Relaxed structures: amorphous SiO2/HfO2 with an oxide layer of 50% Ho and 50% Zr

Each slab has the added oxide between SiO2 below and HfO2 above. Learned potentials melted, quenched and relaxed it. DFT then relaxed only its middle, for up to 12 steps.

A slab (Hf24Ho4O110Si24Zr4), relaxed in r2SCAN:
166
Lattice="10.5 0 0 0 10.5 0 0 0 29" pbc="T T F"
O 7.008 1.477 5.144
O 7.602 4.289 5.177
O 7.91 9.407 5.23
O 3.692 1.853 5.344
O 3.615 4.779 5.445
O 8.846 6.849 5.403
O 2.352 7.379 5.52
O 5.194 10.15 5.548
O 0.074 8.82 5.753
O 2.514 9.981 5.846
Si 6.789 10.482 5.789
Si 7.038 2.917 5.914
Si 7.943 5.652 6.05
Si 9.007 8.393 5.955
Si 3.836 0.393 6.098
Si 3.943 3.288 6.099
Si 1.629 8.667 6.241
Si 2.973 6.073 6.267
O 6.534 6.389 6.362
O 5.534 3.272 6.455
O 1.665 5.462 7.019
O 8.116 2.613 7.08
O 2.869 3.189 7.329
O 4.109 6.675 7.273
O 8.678 5.124 7.414
O 6.96 10.434 7.409
O 0.127 3.354 7.632
O 8.649 8.45 7.554
O 3.984 0.674 7.704
Si 5.672 6.67 7.693
Si 1.584 4.051 7.797
Si 9.042 3.619 7.928
O 1.655 8.47 7.867
Si 7.398 9.168 8.33
O 6.181 8.06 8.389
O 5.913 5.393 8.661
Si 3.77 0.564 9.285
O 1.836 4.121 9.448
O 8.814 3.325 9.466
Si 1.91 8.567 9.453
O 2.774 9.904 9.725
O 5.252 0.305 9.843
O 3.08 1.856 9.936
O 2.904 7.366 9.949
O 7.576 9.683 9.91
O 4.355 4.082 10.225
Si 5.612 5.059 10.205
O 0.515 8.625 10.187
Si 2.931 3.385 10.427
Si 6.531 0.235 10.805
O 7.195 1.69 10.835
Si 7.964 3.11 10.81
O 6.861 4.286 10.839
O 5.232 6.446 10.96
Si 3.763 7.081 11.284
Ho 9.286 8.675 11.328
O 8.186 6.847 11.597
O 2.676 3.246 12.043
O 9.065 3.17 11.981
O 3.977 8.449 12.119
O 2.988 5.993 12.162
O 5.883 10.239 12.229
O 8.524 10.372 12.444
Si 8.062 6.13 12.986
O 10.406 8.353 13.109
Si 4.675 9.533 13.072
O 7.414 4.657 13.334
Ho 1.965 1.67 13.443
O 9.611 5.84 13.59
O 3.522 0.046 13.722
Zr 2.599 4.887 13.702
Si 8.956 0.477 13.845
O 10.403 1.252 13.76
O 0.933 3.705 13.778
Zr 9.453 3.439 13.87
Si 0.066 7.121 14.051
O 7.273 6.941 14.161
O 1.512 6.487 14.303
O 8.113 1.797 14.435
O 4.531 4.628 14.521
O 5.196 8.944 14.488
Zr 6.423 5.056 15.099
O 8.792 9.878 15.084
O 2.784 2.251 15.419
O 8.413 4.41 15.614
O 10.329 7.53 15.644
Ho 7.058 8.491 15.634
O 2.903 8.104 15.925
Zr 3.621 9.878 15.857
O 2.554 5.05 15.959
O 1.491 10.496 16.022
O 10.452 3.113 16.155
O 5.927 3.258 16.179
Hf 3.899 3.646 16.414
Ho 7.317 1.614 16.519
O 6.166 6.603 16.505
O 5.867 10.298 16.509
Hf 1.617 6.745 16.573
Hf 10.254 9.378 16.68
Hf 1.258 1.818 16.941
Si 9.337 4.03 16.881
O 9.636 0.776 17.262
O 8.602 8.543 17.516
O 3.653 0.56 17.725
O 9.908 5.213 17.785
O 2.538 3.199 17.936
O 8.388 3.172 17.907
O 1.027 8.336 17.872
O 4.616 4.866 18.026
O 4.201 8.355 18.191
Hf 5.526 6.694 18.437
O 2.099 6.164 18.564
Hf 5.577 10.13 18.558
O 7.21 0.845 18.67
O 0.89 1.494 18.897
O 6.534 8.464 19.145
Hf 9.203 1.223 19.239
O 7.255 6.009 19.189
Hf 3.22 4.608 19.437
Hf 2.615 8.083 19.433
Hf 8.796 4.811 19.524
Hf 8.484 8.108 19.488
Hf 2.808 1.044 19.613
O 1.91 9.814 19.89
O 4.199 6.431 20.048
O 9.407 9.852 19.973
O 3.973 2.845 20.08
O 9.551 3.012 20.122
O 9.674 6.53 20.067
O 4.446 10.28 20.127
O 3.055 1.204 21.7
O 8.304 1.187 21.699
O 3.055 4.698 21.693
O 8.305 4.687 21.694
O 3.054 8.206 21.697
O 8.305 8.19 21.697
O 0.334 1.197 21.895
O 5.584 1.195 21.892
O 0.334 4.694 21.895
O 5.584 4.695 21.889
O 0.332 8.199 21.897
O 5.584 8.198 21.891
Hf 4.469 2.945 22.178
Hf 9.72 2.944 22.181
Hf 4.472 6.446 22.175
Hf 9.722 6.444 22.18
Hf 4.467 9.947 22.182
Hf 9.718 9.947 22.184
Hf 1.804 1.2 23.287
Hf 7.053 1.19 23.284
Hf 1.809 4.697 23.282
Hf 7.057 4.689 23.279
Hf 1.806 8.2 23.284
Hf 7.055 8.19 23.282
O 3.105 6.45 23.647
O 0.659 2.949 23.711
O 5.908 2.943 23.706
O 8.349 2.938 23.652
O 3.102 2.953 23.655
O 0.664 6.449 23.706
O 5.911 6.443 23.703
O 8.354 6.434 23.652
O 5.907 9.943 23.71
O 8.349 9.935 23.658
O 0.657 9.952 23.713
O 3.1 9.951 23.657

A slab (Hf24Ho4O110Si24Zr4), relaxed in r2SCAN:
166
Lattice="10.5 0 0 0 10.5 0 0 0 29" pbc="T T F"
O 0.666 5.363 5.092
O 9.705 2.914 5.174
O 4.953 0.424 5.532
O 2.442 7.147 5.461
O 10.183 0.298 5.601
O 7.594 1.298 5.612
O 0.193 8.203 5.698
O 2.316 9.972 5.698
Si 10.303 4.247 5.907
O 4.221 5.457 5.94
Si 0.956 6.766 5.915
Si 9.18 1.547 5.95
O 5.508 2.968 6.067
Si 6.073 1.426 6.214
O 6.653 5.391 6.205
O 4.506 8.368 6.16
Si 0.749 9.684 6.164
Si 3.874 9.891 6.235
O 9.153 5.271 6.366
Si 3.725 6.947 6.397
Si 5.353 4.503 6.584
O 0.578 3.699 7.228
Si 7.882 5.614 7.21
O 9.308 1.839 7.549
O 0.909 6.389 7.514
O 6.154 0.969 7.78
O 0.769 9.697 7.797
O 3.804 10.355 7.799
O 7.91 7.113 7.861
O 3.369 6.848 7.994
O 5.13 4.514 8.205
Si 10.492 2.656 8.324
O 7.689 4.542 8.432
Si 4.909 0.551 8.749
O 1.204 1.643 8.702
Si 2.011 6.292 8.7
Si 1.158 0.049 9.11
Si 6.283 4.728 9.306
O 2.151 4.845 9.39
O 4.317 1.862 9.47
Si 7.697 7.169 9.501
O 9.937 3.304 9.668
O 6.333 6.285 9.782
O 1.536 7.402 9.844
O 2.465 9.933 9.928
O 5.62 10.221 9.909
O 7.624 8.674 10.003
O 0.153 9.805 10.219
O 8.83 6.454 10.451
O 5.954 3.725 10.558
Si 1.437 8.819 10.662
Si 4.729 2.599 10.834
Si 6.886 9.842 10.832
Si 2.385 4.604 10.995
O 7.977 0.46 11.284
O 3.439 3.423 11.302
Si 10.111 3.355 11.27
O 0.975 4.123 11.643
O 2.963 5.911 11.64
O 8.848 4.185 11.845
O 10.056 1.909 11.948
Si 8.584 5.775 11.916
O 5.236 1.78 12.122
O 6.171 9.327 12.172
O 1.603 8.682 12.254
Si 8.979 0.835 12.536
O 7.079 5.917 12.457
O 9.644 6.429 12.977
O 9.861 10.154 13.178
Ho 2.769 7.109 13.277
Zr 4.775 0.057 13.429
Ho 5.88 4.093 13.365
O 2.822 0.434 13.504
Ho 6.18 7.614 13.536
O 4.231 8.61 13.667
O 8.112 1.489 13.775
O 4.765 5.972 13.851
Zr 1.165 10.059 14.097
Si 9.628 7.002 14.483
O 0.39 7.982 14.659
O 6.472 9.579 14.766
O 5.482 1.358 14.86
O 8.104 7.428 14.884
O 4.425 3.77 14.986
O 7.268 4.374 14.953
O 2.39 6.025 15.162
O 0.519 0.964 15.521
Zr 7.433 0.96 15.567
Hf 4.233 5.625 15.848
O 9.893 5.984 15.763
O 2.204 9.011 15.774
O 6.005 6.701 16.085
Hf 7.854 5.613 16.258
Hf 4.59 2.359 16.421
O 3.056 1.146 16.489
Hf 1.377 7.146 16.458
Hf 6.84 8.597 16.468
O 8.396 9.823 16.544
Si 0.118 1.78 16.863
O 8.986 1.808 17.05
O 6.573 2.29 16.955
O 0.629 3.257 17.282
O 5.748 10.015 17.273
O 4.204 4.236 17.4
O 3.423 7.018 17.388
Zr 2.241 10.164 17.398
O 0.581 8.561 17.841
O 7.81 7.339 17.872
O 7.707 4.684 18.044
O 0.603 0.768 18.102
O 1.048 5.898 18.12
Ho 9.267 10.087 18.478
O 4.494 1.91 18.618
Hf 7.67 2.644 18.721
O 3.627 9.604 18.724
Hf 0.497 4.143 19.049
Hf 5.389 0.099 19.083
O 7.386 0.654 19.09
Hf 4.317 3.844 19.305
Hf 4.123 7.534 19.256
O 5.411 5.868 19.362
Hf 7.556 6.253 19.489
Hf 0.408 7.303 19.477
O 9.408 3.055 19.703
O 9.555 5.724 19.692
O 2.337 3.731 19.831
O 5.783 8.624 19.842
O 6.164 3.324 19.92
O 9.342 8.483 19.923
O 2.298 7.862 19.966
O 0.636 7.103 21.538
O 4.13 7.101 21.549
O 7.629 7.104 21.542
O 4.13 1.85 21.551
O 0.627 1.852 21.556
O 7.629 1.854 21.551
O 0.635 4.378 21.74
O 4.133 4.377 21.741
O 7.633 4.381 21.739
O 0.633 9.633 21.735
O 4.134 9.629 21.748
O 7.631 9.631 21.742
Hf 2.383 3.262 22.035
Hf 5.883 3.264 22.03
Hf 9.382 3.266 22.036
Hf 2.382 8.515 22.027
Hf 5.883 8.515 22.032
Hf 9.383 8.518 22.021
Hf 0.632 0.597 23.136
Hf 4.133 0.601 23.137
Hf 7.633 0.602 23.135
Hf 4.134 5.848 23.132
Hf 0.635 5.855 23.124
Hf 7.634 5.853 23.127
O 2.382 1.894 23.511
O 5.88 1.895 23.506
O 9.376 1.898 23.513
O 2.377 7.146 23.502
O 5.886 7.144 23.504
O 9.384 7.149 23.492
O 2.385 4.704 23.556
O 5.884 4.702 23.555
O 9.384 4.709 23.554
O 2.379 9.952 23.555
O 5.885 9.952 23.563
O 9.385 9.954 23.552

A slab (Hf24Ho4O110Si24Zr4), relaxed in r2SCAN:
166
Lattice="10.5 0 0 0 10.5 0 0 0 30" pbc="T T F"
O 9.567 7.525 5.441
O 6.724 8.22 5.42
O 1.742 6.793 5.897
O 4.538 7.1 5.941
Si 8.147 7.855 6.209
Si 0.199 6.823 6.42
Si 5.357 8.448 6.358
O 7.968 3.675 6.59
O 10.166 5.298 6.669
Si 3.17 6.574 6.669
O 4.016 9.436 6.7
O 6.979 1.038 6.882
O 5.403 3.307 6.87
O 3.407 5.007 6.921
O 8.493 9.266 6.991
O 7.877 6.436 7.054
Si 6.842 2.643 7.218
Si 8.683 5.002 7.275
O 6.141 8.973 7.715
Si 7.304 10.127 7.703
Si 4.506 4.257 7.836
O 0.11 7.643 7.821
O 3.148 7.397 8.074
Si 3.329 9.028 8.149
O 1.824 9.548 8.398
O 5.345 5.358 8.75
O 6.963 2.756 8.828
O 3.683 3.305 8.848
O 8.854 4.557 8.849
Si 0.592 8.653 8.985
O 7.638 0.006 9.229
O 9.391 1.949 9.475
O 4.172 9.455 9.464
O 10.077 9.801 9.469
Si 8.36 3.21 9.621
Si 9.012 0.4 9.949
O 0.879 7.67 10.21
Si 5.261 5.722 10.336
Si 3.412 3.36 10.454
O 6.584 8.493 10.546
O 4.421 7.09 10.562
Si 4.946 8.63 10.626
O 1.951 4.002 10.913
O 4.469 4.494 11.011
O 6.736 5.959 10.998
O 3.553 1.919 11.088
O 8.35 3.432 11.235
O 8.975 7.374 11.384
O 8.624 0.205 11.518
Si 7.356 7.398 11.498
Si 0.095 7.399 11.584
O 0.671 6.007 12.144
O 4.601 9.272 12.084
Si 1.299 4.55 12.275
O 0.599 8.574 12.554
Ho 4.327 1.091 12.817
Si 8.95 3.392 12.758
O 0.071 3.648 12.837
Si 7.965 0.619 12.94
O 6.503 1.264 12.995
O 6.887 7.788 13.011
O 4.769 3.393 13.332
O 4.315 6.274 13.347
O 9.017 1.835 13.399
O 2.387 4.456 13.539
O 8.004 4.181 13.742
Si 4.024 4.747 13.794
Zr 5.067 8.062 13.842
Si 0.703 8.62 14.166
O 8.225 10.092 14.177
O 0.703 10.199 14.525
O 4.512 9.92 14.581
O 2.943 1.518 14.68
O 2.167 7.961 14.669
Ho 6.396 3.2 14.768
O 10.046 7.732 14.815
Zr 9.716 0.725 15.318
O 4.476 4.753 15.396
O 6.152 7.285 15.495
Si 3.867 0.554 15.614
Ho 1.57 3.412 15.576
Ho 8.161 8.315 15.622
O 5.185 1.518 15.953
O 7.788 1.91 16.042
O 1.721 5.63 16.058
Si 2.263 7.128 16.059
O 9.971 4.599 16.229
O 10.402 2.205 16.391
O 6.974 4.428 16.639
O 3.723 7.325 16.749
O 9.563 9.859 16.705
Hf 5.508 5.877 16.8
O 3.349 10.257 16.901
O 2.684 2.907 17.241
Hf 8.717 3.398 17.227
O 6.861 9.68 17.239
O 1.335 7.793 17.273
Hf 6.492 1.108 17.427
Hf 0.066 5.911 17.533
O 9.087 7.388 17.456
Hf 3.229 8.803 18.291
Hf 10.244 8.899 18.329
O 5.804 7.142 18.435
O 4.78 4.88 18.543
O 9.058 4.862 18.643
O 8.018 1.923 18.658
O 5.232 1.927 18.82
O 1.588 4.996 18.756
Zr 3.265 3.569 18.893
O 1.531 9.827 18.868
Hf 6.785 8.863 19.142
O 4.907 9.665 19.092
O 8.652 9.706 19.208
O 10.491 7.163 19.581
O 3.217 7.337 19.774
O 10.461 1.915 19.926
O 3.054 2.056 20.235
Zr 5.21 6.055 20.182
Hf 8.809 0.896 20.316
Hf 1.479 0.725 20.406
Hf 4.793 0.772 20.384
Hf 8.653 5.892 20.357
Hf 1.641 6.133 20.396
O 7.247 7.408 20.43
O 6.75 10.447 20.714
O 3.395 4.926 20.812
O 6.845 4.894 20.776
O 3.241 10.11 20.934
O 10.38 5.028 20.98
O 10.344 10.091 20.95
O 1.583 0.853 22.509
O 5.094 0.854 22.506
O 8.588 0.859 22.506
O 1.591 6.102 22.501
O 5.086 6.104 22.504
O 8.586 6.107 22.501
O 1.588 3.573 22.697
O 5.087 3.575 22.694
O 8.587 3.58 22.701
O 1.585 8.825 22.698
O 5.087 8.826 22.703
O 8.586 8.83 22.697
Hf 3.337 4.691 22.984
Hf 6.836 4.693 22.984
Hf 10.339 4.691 22.984
Hf 3.336 9.939 22.989
Hf 6.837 9.945 22.991
Hf 10.336 9.945 22.99
Hf 1.586 2.106 24.092
Hf 5.088 2.107 24.088
Hf 8.587 2.107 24.093
Hf 1.586 7.353 24.087
Hf 5.086 7.354 24.09
Hf 8.586 7.357 24.086
O 3.339 0.81 24.459
O 6.841 0.812 24.466
O 10.334 0.811 24.467
O 3.338 3.252 24.514
O 6.834 3.255 24.513
O 10.338 3.254 24.515
O 3.337 6.058 24.459
O 6.836 6.061 24.458
O 10.339 6.061 24.455
O 3.333 8.501 24.517
O 6.837 8.503 24.516
O 10.335 8.502 24.514

A slab (Hf24Ho4O110Si24Zr4), relaxed in r2SCAN:
166
Lattice="10.5 0 0 0 10.5 0 0 0 29" pbc="T T F"
O 8.241 4.316 5.168
O 5.349 4.508 5.3
O 0.232 5.026 5.287
O 10.277 2.437 5.689
O 2.716 5.594 5.701
O 0.695 7.567 5.758
Si 9.689 3.949 5.873
O 0.072 10.287 5.936
Si 6.854 4.629 5.982
O 8.18 1.117 6.13
Si 1.188 6.043 6.105
O 2.595 9.152 6.116
Si 3.985 4.705 6.226
O 5.634 1.477 6.349
Si 0.996 9.025 6.424
Si 9.772 1.103 6.488
O 3.477 3.138 6.465
O 6.851 6.189 6.492
O 5.046 8.304 6.929
Si 7.044 1.832 7.044
O 6.988 3.467 7.134
Si 4.295 1.884 7.162
Si 3.743 9.258 7.266
Si 5.669 6.847 7.432
O 3.729 0.395 7.479
O 9.613 4.097 7.501
O 4.532 5.652 7.476
O 0.929 5.877 7.716
O 0.747 9.041 8.035
O 9.845 1.242 8.139
O 7.288 1.22 8.54
O 4.702 2.615 8.546
Si 10.188 5.199 8.539
O 8.701 8.554 8.546
O 3.22 8.6 8.659
O 8.946 6.193 8.823
O 6.398 7.083 8.857
Si 10.129 9.015 9.2
Si 8.733 1.032 9.342
Si 7.928 7.333 9.328
O 0.352 4.679 9.882
Si 2.372 8.521 10.043
Si 4.457 2.967 10.135
O 0.681 8.037 10.107
O 9.562 10.27 10.06
O 8.831 2.238 10.376
O 2.92 3.547 10.383
O 5.684 3.984 10.606
O 8.114 7.477 10.907
Si 1.501 4.134 10.993
O 7.017 0.238 11.12
O 4.673 1.635 11.055
O 2.284 9.803 11.07
O 3.19 7.633 11.152
O 0.503 2.99 11.647
Si 9.364 2.921 11.718
O 8.356 4.28 11.698
Ho 10.245 6.634 11.75
Si 5.962 1.135 11.925
Si 6.702 4.063 11.895
O 1.555 5.391 11.938
Si 2.786 8.774 12.329
Ho 7.584 9.084 12.516
O 6.618 2.562 12.567
O 9.672 8.541 12.713
O 6.153 5.174 12.906
O 9.155 2.169 13.131
O 1.531 8.019 13.113
O 5.827 0.374 13.353
O 3.744 9.389 13.394
O 9.985 5.861 13.719
O 0.819 10.438 13.724
Si 0.311 8.925 13.787
O 7.365 7.347 13.87
Si 6.247 6.214 14.158
O 8.24 10.172 14.267
O 3.637 2.31 14.39
O 1.032 3.582 14.38
O 4.855 6.97 14.421
Zr 7.603 1.399 14.54
Zr 0.307 1.691 14.479
Si 0.612 5.13 14.607
O 2.127 5.668 14.844
Ho 4.138 0.353 14.95
O 10.411 8.395 15.282
O 6.848 5.469 15.495
Ho 8.789 6.839 15.565
Zr 2.976 3.532 15.693
Zr 3.338 7.041 15.7
O 6.029 1.42 15.76
O 9.325 1.807 15.758
O 1.604 1.54 16.044
O 10.331 5.281 16.023
O 2.498 8.892 16.014
O 4.191 5.109 16.32
Hf 0.843 8.684 17.218
O 4.089 2.763 17.323
O 7.185 7.301 17.342
Hf 5.937 5.45 17.429
O 1.922 6.769 17.41
O 1.715 3.704 17.479
O 4.573 7.316 17.481
O 4.544 10.415 17.522
O 6.695 3.564 17.618
O 9.863 7.174 17.6
O 7.196 10.397 17.597
O 10.279 10.407 17.629
Hf 0.39 1.901 17.693
Hf 5.886 1.679 17.779
O 9.697 3.573 17.854
Hf 0.49 5.294 18.005
Hf 5.97 8.851 18.054
O 2.117 8.895 18.847
O 2.026 1.603 18.953
Hf 3.185 3.468 19.019
Hf 3.282 0.024 19.142
Hf 8.199 3.586 19.144
O 7.271 5.45 19.11
Hf 3.21 6.95 19.068
Hf 8.488 7.143 19.149
Hf 8.655 10.477 19.103
O 4.548 5.214 19.221
O 7.342 1.743 19.263
O 2.032 5.266 19.427
O 9.85 1.665 19.55
O 7.274 8.767 19.536
O 4.581 1.758 19.57
O 9.762 5.403 19.611
O 4.576 8.76 19.605
O 9.804 8.773 19.618
O 3.42 0.016 21.216
O 8.671 0.018 21.218
O 3.422 3.522 21.217
O 8.672 3.516 21.218
O 3.421 7.017 21.217
O 8.671 7.019 21.217
O 0.698 0.016 21.414
O 5.951 0.018 21.414
O 0.702 3.517 21.413
O 5.95 3.517 21.415
O 0.7 7.013 21.414
O 5.95 7.019 21.412
Hf 4.838 1.767 21.698
Hf 10.087 1.767 21.7
Hf 4.836 5.268 21.7
Hf 10.087 5.264 21.701
Hf 4.836 8.768 21.699
Hf 10.086 8.764 21.699
Hf 2.173 0.015 22.801
Hf 7.425 0.017 22.805
Hf 2.174 3.516 22.803
Hf 7.424 3.517 22.804
Hf 2.174 7.014 22.804
Hf 7.422 7.017 22.802
O 1.029 1.767 23.227
O 3.47 1.768 23.169
O 6.278 1.766 23.229
O 8.721 1.77 23.175
O 1.027 5.265 23.23
O 3.47 5.27 23.176
O 6.277 5.268 23.227
O 8.718 5.268 23.172
O 1.03 8.765 23.224
O 3.471 8.767 23.174
O 6.279 8.769 23.226
O 8.722 8.767 23.176

A slab (Hf24Ho4O110Si24Zr4), relaxed in r2SCAN:
166
Lattice="10.5 0 0 0 10.5 0 0 0 29" pbc="T T F"
O 6.974 1.133 5.067
O 4.211 0.313 5.248
O 1.548 0.157 5.291
O 9.504 0.503 5.257
O 8.792 3.213 5.257
Si 8.408 1.641 5.656
O 10.424 8.464 5.785
Si 5.689 0.572 5.918
O 9.564 5.928 5.905
Si 2.854 0.858 5.963
O 3.076 2.492 6.038
Si 0.152 10.073 5.95
Si 8.686 4.574 6.202
O 7.142 5.053 6.184
O 6.045 9.573 6.412
Si 9.586 7.378 6.682
O 4.683 4.481 6.8
O 8.088 7.968 6.781
O 5.433 1.809 6.954
Si 4.251 2.934 7.1
Si 5.97 5.375 7.247
O 8.391 1.663 7.29
O 5.741 6.997 7.326
Si 6.633 8.383 7.325
O 2.651 0.529 7.573
O 0.504 2.255 7.628
O 0.215 10.229 7.586
O 9.149 4.119 7.696
Si 9.465 2.589 8.092
Si 1.196 0.878 8.207
O 10.138 7.206 8.215
O 3.826 2.789 8.639
O 6.43 4.784 8.683
O 6.766 9.087 8.767
O 9.37 2.143 9.663
O 1.247 1.065 9.809
Si 10.236 7.116 9.855
Si 3.697 3.24 10.173
Si 6.213 4.945 10.23
Si 6.412 9.655 10.223
O 5.906 0.699 10.334
O 0.399 5.712 10.319
O 2.474 4.234 10.357
O 5.886 6.461 10.509
O 0.538 8.368 10.538
O 8.771 7.168 10.602
Si 0.081 1.824 10.717
O 4.966 4.057 10.705
O 5.239 8.804 10.947
O 7.456 4.272 10.988
O 7.79 9.559 11.079
O 3.757 1.947 11.187
Si 1.197 4.658 11.263
O 0.44 3.221 11.399
Si 5.176 1.309 11.642
Si 5.493 7.405 11.761
Si 8.235 8.156 11.781
O 10.453 0.763 11.937
Zr 0.638 9.417 12.228
O 6.177 2.301 12.48
Si 7.136 3.688 12.456
O 6.932 7.594 12.559
O 4.305 6.902 12.65
O 2.573 9.399 12.657
O 4.958 0.179 12.835
O 1.514 5.147 12.757
O 9.372 8.524 12.887
O 8.587 3.182 12.954
O 6.493 4.781 13.406
Si 3.614 10.07 13.664
O 8.335 0.735 14.007
Ho 3.619 5.535 14.091
O 3.051 1.008 14.205
Si 8.631 2.293 14.306
O 0.51 9.927 14.452
Ho 6.139 0.895 14.695
Zr 1.133 1.361 14.827
Ho 0.405 4.916 14.798
O 10.063 2.651 14.923
O 4.213 9.2 14.884
O 2.024 3.354 14.97
O 1.989 6.481 15.048
Zr 8.957 9.409 15.045
O 7.349 2.686 15.223
O 4.794 3.721 15.172
O 6.896 9.374 15.231
Zr 6.619 4.698 15.512
O 8.685 5.224 15.524
O 5.347 6.392 15.467
O 9.634 7.667 15.636
Hf 3.484 2.719 16.233
Hf 5.588 8.221 16.154
Ho 1.183 7.977 16.392
O 4.975 1.18 16.477
O 9.124 0.093 16.643
O 1.869 1.139 16.583
O 0.612 5.334 17.005
Hf 8.817 6.157 17.32
O 3.183 4.43 17.365
O 7.008 4.897 17.499
O 7.239 7.592 17.496
Si 2.026 5.472 17.835
O 2.687 6.964 17.827
O 4.982 9.075 17.878
O 10.214 7.478 18.015
O 6.953 2.215 18.096
O 10.436 2.323 18.088
O 3.468 2.156 18.228
O 1.611 9.344 18.177
Hf 8.72 1.1 18.339
Hf 5.202 0.826 18.466
Hf 1.637 0.87 18.574
O 7.073 10.335 18.989
O 8.954 4.903 19.055
O 10.205 0.066 19.311
Hf 6.995 3.819 19.306
O 1.725 4.838 19.344
Hf 3.35 8.485 19.336
Hf 6.837 8.404 19.358
O 3.475 10.486 19.37
O 5.21 4.709 19.531
Hf 3.605 3.65 19.608
Hf 10.436 3.634 19.595
Hf 10.491 8.602 19.572
O 5.181 2.2 20.048
O 8.693 2.466 20.039
O 5.108 7.656 20.042
O 8.615 7.778 20.034
O 1.642 2.299 20.089
O 1.674 7.675 20.149
O 3.408 3.557 21.705
O 6.919 3.555 21.708
O 10.415 3.557 21.708
O 3.411 8.805 21.7
O 6.92 8.805 21.702
O 10.414 8.806 21.701
O 3.41 1.028 21.9
O 6.916 1.028 21.897
O 10.412 1.029 21.902
O 3.414 6.277 21.9
O 6.912 6.276 21.896
O 10.411 6.276 21.901
Hf 1.661 2.144 22.191
Hf 5.163 2.142 22.184
Hf 8.664 2.146 22.189
Hf 1.661 7.391 22.182
Hf 5.164 7.392 22.185
Hf 8.663 7.394 22.183
Hf 3.411 4.806 23.292
Hf 6.912 4.808 23.291
Hf 10.412 4.806 23.294
Hf 3.411 10.053 23.287
Hf 6.914 10.057 23.287
Hf 10.412 10.053 23.288
O 1.661 0.699 23.717
O 5.163 0.701 23.709
O 8.662 0.703 23.716
O 1.664 3.51 23.668
O 5.159 3.511 23.655
O 8.667 3.511 23.666
O 1.661 5.953 23.715
O 5.164 5.953 23.718
O 8.658 5.955 23.714
O 1.665 8.757 23.657
O 5.163 8.76 23.655
O 8.665 8.76 23.658
